Relaxed structures from a DFT study of an adlayer of AlF on Ru(0001)

They can include metastable forms and reference structures, such as a clean host or a free molecule. Learned potentials proposed many of the starting structures, and made any amorphous part.

A slab (Al16F16Ru64), relaxed in rev-vdW-DF2 with the first 32 atoms held:
96
Lattice="10.8425 0 0 -5.4212 9.3898 0 0 0 22.5" pbc="T T F"
Ru 0 1.565 6
Ru 2.711 1.565 6
Ru 5.421 1.565 6
Ru 8.132 1.565 6
Ru -1.355 3.912 6
Ru 1.355 3.912 6
Ru 4.066 3.912 6
Ru 6.777 3.912 6
Ru -2.711 6.26 6
Ru 0 6.26 6
Ru 2.711 6.26 6
Ru 5.421 6.26 6
Ru -4.066 8.607 6
Ru -1.355 8.607 6
Ru 1.355 8.607 6
Ru 4.066 8.607 6
Ru 1.355 0.783 8.138
Ru 4.066 0.783 8.138
Ru 6.777 0.783 8.138
Ru 9.487 0.783 8.138
Ru 0 3.13 8.138
Ru 2.711 3.13 8.138
Ru 5.421 3.13 8.138
Ru 8.132 3.13 8.138
Ru -1.355 5.477 8.138
Ru 1.355 5.477 8.138
Ru 4.066 5.477 8.138
Ru 6.777 5.477 8.138
Ru -2.711 7.825 8.138
Ru 0 7.825 8.138
Ru 2.711 7.825 8.138
Ru 5.421 7.825 8.138
Ru 4.071 8.604 10.25
Ru 0.005 1.562 10.25
Ru 2.715 1.562 10.25
Ru 5.426 1.562 10.25
Ru 8.136 1.562 10.25
Ru -1.351 3.909 10.25
Ru 1.36 3.909 10.251
Ru 4.071 3.909 10.25
Ru 6.781 3.91 10.251
Ru -2.706 6.257 10.25
Ru 0.004 6.257 10.25
Ru 2.715 6.257 10.25
Ru 5.426 6.257 10.251
Ru -4.061 8.605 10.25
Ru -1.351 8.605 10.25
Ru 1.36 8.605 10.25
Ru 1.357 0.782 12.385
Ru 4.067 0.782 12.387
Ru 6.778 0.782 12.385
Ru 9.489 0.782 12.386
Ru 0.001 3.129 12.387
Ru 2.712 3.129 12.387
Ru 5.423 3.129 12.387
Ru 8.133 3.129 12.386
Ru -1.354 5.476 12.387
Ru 1.357 5.476 12.385
Ru 4.067 5.476 12.387
Ru 6.778 5.476 12.386
Ru -2.709 7.824 12.386
Ru 0.001 7.824 12.386
Ru 2.712 7.824 12.386
Ru 5.423 7.824 12.386
Al 0.001 1.564 14.338
Al 2.712 1.565 14.341
Al 5.423 1.563 14.339
Al 8.133 1.563 14.338
Al -1.354 3.911 14.339
Al 1.357 3.912 14.339
Al 4.067 3.912 14.34
Al 6.778 3.912 14.339
Al -2.709 6.26 14.339
Al 0.001 6.258 14.337
Al 2.711 6.26 14.339
Al 5.423 6.26 14.339
Al -4.064 8.607 14.338
Al -1.354 8.606 14.339
Al 1.357 8.606 14.337
Al 4.068 8.606 14.338
F 0 0 15.609
F 5.422 0 15.61
F 8.132 0 15.609
F -1.353 2.347 15.61
F 1.358 2.345 15.61
F 4.065 2.346 15.61
F 6.777 2.345 15.61
F -2.709 4.692 15.611
F 0.002 4.695 15.61
F 2.712 4.692 15.61
F 5.422 4.692 15.611
F -1.356 7.042 15.61
F 1.358 7.04 15.61
F 4.067 7.042 15.61
F 6.776 7.04 15.61
F -2.711 9.388 15.61

A slab (Al16F16Ru64), relaxed in rev-vdW-DF2 with the first 32 atoms held:
96
Lattice="10.8425 0 0 -5.4212 9.3898 0 0 0 22.5" pbc="T T F"
Ru 0 1.565 6
Ru 2.711 1.565 6
Ru 5.421 1.565 6
Ru 8.132 1.565 6
Ru -1.355 3.912 6
Ru 1.355 3.912 6
Ru 4.066 3.912 6
Ru 6.777 3.912 6
Ru -2.711 6.26 6
Ru 0 6.26 6
Ru 2.711 6.26 6
Ru 5.421 6.26 6
Ru -4.066 8.607 6
Ru -1.355 8.607 6
Ru 1.355 8.607 6
Ru 4.066 8.607 6
Ru 1.355 0.783 8.138
Ru 4.066 0.783 8.138
Ru 6.777 0.783 8.138
Ru 9.487 0.783 8.138
Ru 0 3.13 8.138
Ru 2.711 3.13 8.138
Ru 5.421 3.13 8.138
Ru 8.132 3.13 8.138
Ru -1.355 5.477 8.138
Ru 1.355 5.477 8.138
Ru 4.066 5.477 8.138
Ru 6.777 5.477 8.138
Ru -2.711 7.825 8.138
Ru 0 7.825 8.138
Ru 2.711 7.825 8.138
Ru 5.421 7.825 8.138
Ru 0.005 1.562 10.246
Ru 2.715 1.562 10.246
Ru 5.426 1.562 10.246
Ru 8.136 1.562 10.246
Ru -1.351 3.91 10.246
Ru 1.36 3.91 10.246
Ru 4.07 3.91 10.246
Ru 6.781 3.91 10.246
Ru -2.706 6.257 10.246
Ru 0.004 6.257 10.246
Ru 2.715 6.257 10.246
Ru 5.426 6.257 10.246
Ru -4.061 8.605 10.246
Ru -1.351 8.605 10.246
Ru 1.36 8.605 10.246
Ru 4.07 8.605 10.246
Ru 1.357 0.782 12.388
Ru 4.067 0.782 12.388
Ru 6.778 0.782 12.388
Ru 9.488 0.782 12.388
Ru 0.001 3.129 12.388
Ru 2.712 3.129 12.388
Ru 5.422 3.129 12.388
Ru 8.133 3.129 12.388
Ru -1.354 5.477 12.388
Ru 1.356 5.477 12.388
Ru 4.067 5.477 12.388
Ru 6.778 5.477 12.388
Ru -2.71 7.824 12.388
Ru 0.001 7.824 12.388
Ru 2.712 7.824 12.388
Ru 5.422 7.824 12.388
Al 0.001 0 14.344
Al 2.711 -0.001 14.344
Al 5.422 -0.001 14.345
Al 8.133 0 14.344
Al -1.355 2.347 14.344
Al 1.356 2.347 14.345
Al 4.067 2.347 14.345
Al 6.777 2.347 14.344
Al -2.71 4.694 14.345
Al 0.001 4.694 14.345
Al 2.712 4.694 14.344
Al 5.422 4.695 14.344
Al -4.066 7.042 14.345
Al -1.355 7.042 14.344
Al 1.356 7.042 14.344
Al 4.066 7.042 14.344
F -0.002 1.565 15.614
F 2.708 1.566 15.614
F 5.419 1.566 15.614
F 8.13 1.565 15.614
F -1.357 3.913 15.614
F 1.353 3.913 15.614
F 4.064 3.913 15.614
F 6.775 3.913 15.614
F -2.713 6.26 15.614
F -0.002 6.261 15.614
F 2.708 6.261 15.614
F 5.419 6.26 15.614
F -4.068 8.607 15.614
F -1.357 8.608 15.614
F 1.352 8.608 15.614
F 4.063 8.608 15.614

A slab (Al16F16Ru64), relaxed in rev-vdW-DF2 with the first 32 atoms held:
96
Lattice="10.8425 0 0 -5.4212 9.3898 0 0 0 22.5" pbc="T T F"
Ru 0 1.565 6
Ru 2.711 1.565 6
Ru 5.421 1.565 6
Ru 8.132 1.565 6
Ru -1.355 3.912 6
Ru 1.355 3.912 6
Ru 4.066 3.912 6
Ru 6.777 3.912 6
Ru -2.711 6.26 6
Ru 0 6.26 6
Ru 2.711 6.26 6
Ru 5.421 6.26 6
Ru -4.066 8.607 6
Ru -1.355 8.607 6
Ru 1.355 8.607 6
Ru 4.066 8.607 6
Ru 1.355 0.783 8.138
Ru 4.066 0.783 8.138
Ru 6.777 0.783 8.138
Ru 9.487 0.783 8.138
Ru 0 3.13 8.138
Ru 2.711 3.13 8.138
Ru 5.421 3.13 8.138
Ru 8.132 3.13 8.138
Ru -1.355 5.477 8.138
Ru 1.355 5.477 8.138
Ru 4.066 5.477 8.138
Ru 6.777 5.477 8.138
Ru -2.711 7.825 8.138
Ru 0 7.825 8.138
Ru 2.711 7.825 8.138
Ru 5.421 7.825 8.138
Ru 0.005 1.562 10.251
Ru 2.715 1.562 10.251
Ru 5.426 1.562 10.25
Ru 8.136 1.562 10.25
Ru -1.351 3.91 10.25
Ru 1.36 3.91 10.251
Ru 4.071 3.91 10.251
Ru 6.781 3.91 10.25
Ru -2.706 6.257 10.25
Ru 0.005 6.257 10.25
Ru 2.715 6.257 10.251
Ru 5.426 6.257 10.251
Ru -4.061 8.605 10.251
Ru -1.351 8.605 10.25
Ru 1.36 8.605 10.251
Ru 4.071 8.605 10.251
Ru 1.357 0.782 12.386
Ru 4.067 0.782 12.386
Ru 6.778 0.782 12.387
Ru 9.488 0.782 12.386
Ru 0.001 3.129 12.386
Ru 2.712 3.129 12.387
Ru 5.422 3.129 12.386
Ru 8.133 3.129 12.387
Ru -1.354 5.476 12.387
Ru 1.357 5.476 12.387
Ru 4.067 5.476 12.386
Ru 6.778 5.476 12.386
Ru -2.709 7.824 12.386
Ru 0.001 7.824 12.386
Ru 2.712 7.824 12.387
Ru 5.423 7.824 12.386
Al 0.001 1.564 14.339
Al 2.712 1.564 14.339
Al 5.423 1.564 14.339
Al 8.134 1.564 14.339
Al -1.354 3.911 14.339
Al 1.357 3.911 14.339
Al 4.068 3.911 14.339
Al 6.779 3.911 14.339
Al -2.709 6.258 14.339
Al 0.002 6.259 14.339
Al 2.712 6.259 14.339
Al 5.423 6.259 14.339
Al -4.064 8.606 14.339
Al -1.353 8.606 14.339
Al 1.357 8.606 14.339
Al 4.067 8.606 14.339
F -1.354 2.346 15.611
F 1.356 2.346 15.611
F 4.067 2.346 15.611
F 6.778 2.346 15.611
F -2.709 4.694 15.611
F 0.001 4.694 15.611
F 2.712 4.694 15.611
F 5.423 4.694 15.611
F -4.065 7.041 15.611
F -1.354 7.041 15.611
F 1.356 7.041 15.611
F 4.067 7.041 15.611
F -5.42 9.389 15.611
F -2.709 9.389 15.611
F 0.001 9.388 15.611
F 2.712 9.389 15.611
